Relaxed structures: Li on GaP(001)

The contact is strained to fit the semiconductor's face, in one or more orientations, and the learned potential PET-MAD chose the terminations. DFT then relaxed each cell, with the semiconductor's middle held.

A periodic cell with two interfaces (Ga29Li41P37), relaxed in r2SCAN:
107
Lattice="-7.7075 0 0 -3.8537 -7.7075 0 1.3985 -0.4076 33.7899" pbc="T T T"
P -7.707 -5.781 0.681
P -3.854 -5.781 0.681
P -7.708 -1.927 0.681
P -3.854 -1.927 0.681
Ga -9.634 -5.781 2.044
Ga -5.781 -5.781 2.044
Ga -5.781 -1.927 2.044
Ga -1.927 -1.927 2.044
P -9.634 -7.707 3.406
P -5.781 -7.707 3.406
P -5.781 -3.854 3.406
P -1.927 -3.854 3.406
Ga -7.708 -7.707 4.769
Ga -3.854 -7.707 4.769
Ga -7.708 -3.854 4.769
Ga -3.854 -3.854 4.769
P -7.679 -5.785 6.122
P -3.842 -5.778 6.141
P -7.737 -1.923 6.122
P -3.879 -1.93 6.141
Ga -9.584 -5.792 7.48
Ga -5.779 -5.796 7.514
Ga -5.831 -1.961 7.489
Ga -1.943 -1.875 7.499
P -1.95 -3.823 8.847
P -9.709 -7.751 8.863
P -5.736 -7.626 8.998
P -5.75 -3.931 8.964
Li -3.85 -2.474 9.481
Li -3.611 -5.79 9.706
Li -7.753 -1.385 9.685
Ga -7.77 -7.533 10.195
Ga -7.745 -4.078 10.239
Li -2.15 -3.421 11.347
Li -5.391 -3.378 11.388
Li -5.968 -0.498 11.489
P -8.653 -5.8 11.597
Li -1.532 -0.245 11.728
P -3.733 -1.644 11.803
P -7.577 -2.325 12.056
Li -7.598 -7.327 13.31
Li -7.26 -4.63 13.282
Li -2.908 -5.51 13.429
Li -2.04 -2.065 13.56
Li -5.161 -2.212 13.714
P -5.244 -6.494 13.912
Li 0.245 -0.587 13.889
Li -5.621 -4.836 15.712
Li -7.755 -2.717 15.797
Li -2.274 -0.201 15.797
Li -3.618 -6.66 15.986
Li -8.489 -5.971 16.128
Li -3.038 -3.423 16.128
Li -5.299 -1.243 16.438
Li -8.741 -3.928 18.13
Li -0.375 -0.967 18.236
Li -6.166 -6.378 18.552
Li -3.299 -1.538 18.661
Li -9.588 -7.206 18.829
Li -5.934 -3.334 18.795
Li -3.609 -5.086 18.85
P -4.289 -7.199 20.197
P -5.343 -5.133 20.528
Li -7.914 -4.974 20.686
Li -1.307 -1.922 20.955
Li -6.492 -7.099 21.395
Li -6.194 -0.531 21.359
Li -4.376 -3.033 21.505
Li -3.398 -5.794 22.094
P -8.54 -6.111 22.796
Li -6.057 -4.817 22.866
Li -4.163 -0.749 22.891
P -2.551 -2.481 23.234
P -6.232 -2.2 23.256
Li -8.195 -3.68 23.576
Li -0.723 -0.864 23.658
Li -9.986 -7.52 24.368
Li -2.536 -4.769 24.38
Ga -4.397 -2.439 24.748
Ga -4.808 -6.164 24.804
Ga -7.408 -6.231 24.939
Li -6.933 -2.348 25.641
Li -1.888 -2.283 25.662
P -8.235 -4.325 26.227
P -4.308 -0.467 26.227
P -4.419 -4.274 26.271
P -0.525 -0.346 26.252
Ga -6.289 -0.372 27.635
Ga -6.351 -4.268 27.675
Ga -2.444 -4.295 27.652
Ga -2.406 -0.397 27.681
P -6.309 -6.188 29.021
P -2.455 -6.188 29.021
P -6.309 -2.335 29.021
P -2.455 -2.335 29.021
Ga -8.236 -6.188 30.384
Ga -4.382 -6.188 30.384
Ga -4.382 -2.335 30.384
Ga -0.528 -2.335 30.384
P -8.236 -4.261 31.746
P -4.382 -4.261 31.746
P -4.382 -0.408 31.746
P -0.528 -0.408 31.746
Ga -6.309 -4.261 33.109
Ga -2.455 -4.261 33.109
Ga -6.309 -0.408 33.109
Ga -2.455 -0.408 33.109

A periodic cell with two interfaces (Ga30Li37P36), relaxed in r2SCAN:
103
Lattice="7.7075 0 0 0 7.7075 0 -1.9667 3.0699 32.1363" pbc="T T T"
P 0 1.927 0.681
P 3.854 1.927 0.681
P 0 5.781 0.681
P 3.854 5.781 0.681
Ga 1.927 1.927 2.044
Ga 5.781 1.927 2.044
Ga 1.927 5.781 2.044
Ga 5.781 5.781 2.044
P 1.927 3.854 3.406
P 5.781 3.854 3.406
P 1.927 7.707 3.406
P 5.781 7.707 3.406
Ga 0 3.854 4.769
Ga 3.854 3.854 4.769
Ga 0 7.707 4.769
Ga 3.854 7.707 4.769
P 0 1.922 6.093
P 3.851 1.938 6.13
P -0.002 5.785 6.127
P 3.851 5.772 6.15
Ga 1.921 1.888 7.469
Ga 5.784 1.892 7.466
Ga 1.913 5.817 7.524
Ga 5.789 5.82 7.522
P 1.817 3.849 8.886
P 5.856 3.853 8.886
P 1.866 7.712 8.927
P 5.865 7.718 8.909
Li 0.002 1.717 9.356
Ga 3.839 3.261 9.961
Ga 3.878 8.312 9.986
Li 0.002 7.41 10.529
Ga -0.036 3.966 10.577
Li 2.425 5.83 11.153
Li 5.209 5.812 11.3
Li 2.413 1.933 11.64
Li 5.224 1.974 11.734
P -0.019 1.984 12.003
P 3.799 3.941 12.222
P -0.026 5.689 12.176
P 3.855 7.754 12.428
Li 6.35 7.661 12.872
Li 1.414 7.633 12.997
Li 1.416 3.906 13.078
Li 6.135 3.904 13.175
Li 3.515 5.725 13.776
Li 3.679 2.322 14.022
Li 0.015 1.895 14.523
Li -0.152 5.671 14.749
Li 4.815 7.826 15.067
Li 1.937 7.604 15.974
Li 4.695 4.615 16.205
Li 6.656 2.5 16.927
Li 1.806 4.428 16.865
Li -0.755 7.312 16.984
Li 3.768 2.172 17.141
Li 3.906 6.663 17.858
Li 1.451 8.946 18.523
P 3.684 4.301 18.584
Li 6.321 4.855 18.639
Li 1.427 6.22 19.463
Li 3.946 2.228 19.97
Li 1.712 3.666 20.141
Li -0.72 7.499 20.299
Li -0.624 2.524 20.415
Li 4.712 4.901 20.677
Li 3.583 7.596 20.756
P 1.441 8.884 20.898
P -0.429 5.004 20.998
P 5.45 8.861 21.628
Li 5.869 6.531 22.633
Li 5.836 3.446 22.674
Li 1.73 7.32 22.734
Li 1.865 2.62 22.819
Ga 3.379 5.036 22.982
Li -0.293 8.859 22.956
Ga 0.652 4.97 23.147
Ga 3.887 8.823 23.292
P 0.004 3.015 24.53
P -0.004 6.966 24.527
P 3.796 3.145 24.567
P 3.8 6.852 24.603
Li -0.05 4.992 25.835
Ga 5.734 3.036 25.94
Ga 1.906 3.022 25.978
Ga 5.733 6.949 25.953
Ga 1.896 6.975 25.975
P 1.887 4.997 27.367
P 5.741 4.997 27.367
P 1.887 8.85 27.367
P 5.741 8.85 27.367
Ga -0.04 4.997 28.73
Ga 3.814 4.997 28.73
Ga -0.04 8.85 28.73
Ga 3.814 8.85 28.73
P -0.04 3.07 30.093
P 3.814 3.07 30.093
P -0.04 6.924 30.093
P 3.814 6.924 30.093
Ga 1.887 3.07 31.455
Ga 5.741 3.07 31.455
Ga 1.887 6.924 31.455
Ga 5.741 6.924 31.455

A periodic cell with two interfaces (Ga36Li39P42), relaxed in r2SCAN:
117
Lattice="7.7075 0 0 0 7.7075 0 -2.3366 1.4005 38.0057" pbc="T T T"
P 0 1.927 0.681
P 3.854 1.927 0.681
P 0 5.781 0.681
P 3.854 5.781 0.681
Ga 1.927 1.927 2.044
Ga 5.781 1.927 2.044
Ga 1.927 5.781 2.044
Ga 5.781 5.781 2.044
P 1.927 3.854 3.406
P 5.781 3.854 3.406
P 1.927 7.707 3.406
P 5.781 7.707 3.406
Ga 0 3.854 4.769
Ga 3.854 3.854 4.769
Ga 0 7.707 4.769
Ga 3.854 7.707 4.769
P -0.01 1.925 6.118
P 3.848 1.931 6.099
P -0.008 5.782 6.134
P 3.846 5.778 6.156
Ga 1.932 1.904 7.46
Ga 5.756 1.915 7.471
Ga 1.902 5.789 7.526
Ga 5.787 5.788 7.529
P 1.904 3.802 8.867
P 5.824 3.817 8.871
P 1.883 7.743 8.885
P 5.777 7.743 8.878
Ga 0.028 3.071 10.226
Ga 3.866 3.777 10.226
Ga -0.049 0.397 10.335
Ga 3.837 7.773 10.278
Li 1.489 5.674 10.663
Li 6.182 5.581 10.797
P 3.835 5.768 11.561
P 3.839 1.955 11.732
Li 6.281 1.975 12.12
Li 1.469 1.345 12.299
P -0.09 4.144 12.462
Li 2.386 4.009 12.731
Li 0.052 6.729 12.735
Li 5.15 4.428 13.275
Li 3.071 6.455 13.713
Li 3.524 1.837 14.183
Li 0.677 2.756 14.572
P 1.24 7.963 14.657
Li 0.737 5.417 14.866
Li 6.372 8.026 15.068
P 2.899 4.145 15.191
Li 3.043 6.592 16.181
Li 5.014 4.445 16.402
Li 2.4 1.809 16.465
Li 0.399 7.43 16.938
Li 1.878 4.46 17.382
Li -0.63 2.458 17.809
Li 5.011 7.843 17.897
Li -0.663 5.277 18.708
Li 3.898 2.908 18.774
Li 2.06 7.491 19.137
Li 4.317 5.583 19.958
Li 1.374 2.5 20.065
Li -0.718 7.895 20.487
Li 5.916 3.171 20.619
Li 1.588 5.117 20.635
Li 3.755 1.043 21.057
P 3.469 3.487 21.115
Li -0.719 5.417 22.436
Li 3.467 5.408 22.67
Li 1.832 3.061 22.981
Li 1.533 7.639 23.113
Li 4.77 3.024 23.242
Li 5.179 7.705 23.475
P 1.456 5.313 24.169
P 5.252 5.311 24.314
P -0.446 1.417 24.619
Li -0.475 3.85 24.578
Li -0.453 6.686 24.815
P 3.412 1.442 24.865
Li 3.303 3.95 25.318
Li 3.302 6.656 25.267
Ga 1.321 1.388 26.153
Ga 5.503 1.402 26.166
Ga 0.879 5.237 26.491
Ga 5.958 5.244 26.556
Li 3.41 1.398 27.546
P 1.495 3.281 27.72
P 5.384 3.275 27.748
P 1.501 7.205 27.726
P 5.383 7.225 27.751
Ga -0.408 3.261 29.153
Ga 3.436 3.394 29.156
Ga 3.44 7.105 29.157
Ga -0.406 7.244 29.151
P 3.437 1.397 30.48
P -0.409 5.254 30.455
P -0.405 1.398 30.562
P 3.442 5.25 30.551
Ga 1.528 1.4 31.888
Ga 5.358 1.4 31.881
Ga 1.477 5.253 31.881
Ga 5.41 5.253 31.88
P 1.517 3.327 33.237
P 5.371 3.327 33.237
P 1.517 7.181 33.237
P 5.371 7.181 33.237
Ga -0.41 3.327 34.599
Ga 3.444 3.327 34.599
Ga -0.41 7.181 34.599
Ga 3.444 7.181 34.599
P -0.41 1.4 35.962
P 3.444 1.4 35.962
P -0.41 5.254 35.962
P 3.444 5.254 35.962
Ga 1.517 1.4 37.324
Ga 5.371 1.4 37.324
Ga 1.517 5.254 37.324
Ga 5.371 5.254 37.324

A periodic cell with two interfaces (Ga38Li51P47), relaxed in r2SCAN:
136
Lattice="3.8537 7.7075 0 -7.7075 3.8537 0 5.7416 1.1618 34.5495" pbc="T T T"
P 0 1.927 0.681
P -3.854 5.781 0.681
P 0 5.781 0.681
P -3.854 9.634 0.681
P 0 9.634 0.681
Ga -1.927 1.927 2.044
Ga -5.781 5.781 2.044
Ga -1.927 5.781 2.044
Ga 1.927 5.781 2.044
Ga -1.927 9.634 2.044
P -5.781 3.854 3.406
P -1.927 3.854 3.406
P 1.927 3.854 3.406
P -1.927 7.707 3.406
P 1.927 7.707 3.406
Ga -3.854 3.854 4.769
Ga 0 3.854 4.769
Ga -3.854 7.707 4.769
Ga 0 7.707 4.769
Ga 3.854 7.707 4.769
P 0.041 1.931 6.096
P -3.845 5.781 6.149
P -0.015 5.78 6.144
P -3.902 9.622 6.116
P -0.015 9.63 6.148
Ga -1.869 1.978 7.426
Ga 1.93 1.945 7.502
Ga 1.901 5.738 7.51
Ga -1.928 5.77 7.53
Ga -1.999 9.604 7.463
P 1.962 7.742 8.788
P -2.005 11.538 8.835
P -1.82 3.834 8.858
P -1.983 7.715 8.916
P 1.874 3.819 8.97
Ga -3.817 3.311 9.92
Ga 0.019 8.44 9.995
Ga 3.789 7.698 10.338
Ga -3.903 7.802 10.389
Ga -0.042 3.945 10.561
Li 1.462 6.152 10.562
Li 2.127 1.684 10.747
Li -1.488 6.193 11.212
Li -1.559 9.811 11.55
Li 1.411 9.77 11.723
P -0.055 1.826 11.802
P 3.66 5.827 11.856
P -3.865 4.017 12.246
P -3.867 6.27 12.285
P 0.054 7.845 12.326
Li 1.039 5.516 12.797
Li -1.227 3.881 13.179
Li -2.303 7.972 13.164
Li 1.546 2.825 13.431
Li 5.274 7.795 13.367
Li 2.412 8.005 13.361
Li -0.281 9.697 14.403
Li -3.338 6.019 14.696
Li -0.141 6.888 14.66
Li 3.162 5.016 14.76
P 0.48 4.488 14.942
P -2.139 8.073 15.548
Li -1.386 3.14 15.918
Li 1.201 2.396 16.387
Li 4.945 6.389 16.576
Li 2.464 7.934 16.734
Li -1.333 5.842 16.75
Li -4.258 4.292 16.927
Li 1.391 5.159 17.102
Li -0.45 8.603 17.24
Li 4.18 3.628 17.435
Li 1.71 10.395 18.612
Li 4.146 8.579 19.153
Li -1.291 10.738 19.324
Li 3.343 5.617 19.4
Li -0.247 5.078 19.538
Li 1.959 3.029 19.554
Li -3.242 5.288 19.679
Li 1.293 7.705 19.997
Li -1.634 7.851 19.976
Li 2.821 10.541 21.333
Li 4.807 6.593 21.614
Li 0.099 10.743 21.809
Li 4.015 3.267 21.964
Li 5.533 9.161 22.286
Li 1.578 5.135 22.418
Li -1.404 5.222 22.57
Li 2.91 8.423 22.981
Li 0.02 8.355 23.201
P 1.761 10.695 23.606
Li 3.883 1.102 23.668
Li 3.897 5.155 23.748
P 2.342 3.158 23.889
P 5.455 7.092 23.917
P 1.775 6.846 24.341
P -1.897 6.94 24.291
Li 0.01 3.043 24.99
Li -1.876 4.732 25.402
Li 5.704 8.984 25.387
Li 1.822 9.058 25.414
Li -0.113 10.773 25.374
Li 1.815 4.82 25.517
Li 5.823 5.185 25.455
Ga 3.921 3.094 25.703
Ga 3.751 7.054 25.652
Ga -0.061 6.883 25.838
P -0.061 4.863 27.042
P 7.673 8.829 26.992
P 3.807 8.987 26.985
P 3.831 5.065 27.071
P -0.038 8.918 27.052
Ga -1.978 5.013 28.415
Ga 1.838 5.016 28.438
Ga 1.904 8.872 28.411
Ga 5.735 8.87 28.387
Ga 5.784 5.015 28.452
P 1.888 3.089 29.781
P 5.742 3.089 29.781
P 1.888 6.942 29.781
P 5.742 6.942 29.781
P 1.888 10.796 29.781
Ga 3.815 3.089 31.143
Ga -0.039 6.942 31.143
Ga 3.815 6.942 31.143
Ga 7.669 6.942 31.143
Ga 3.815 10.796 31.143
P -0.039 5.015 32.506
P 3.815 5.015 32.506
P -0.039 8.869 32.506
P 3.815 8.869 32.506
P 7.669 8.869 32.506
Ga -1.966 5.016 33.868
Ga 1.888 5.015 33.868
Ga 5.742 5.015 33.868
Ga 1.888 8.869 33.868
Ga 5.742 8.869 33.868
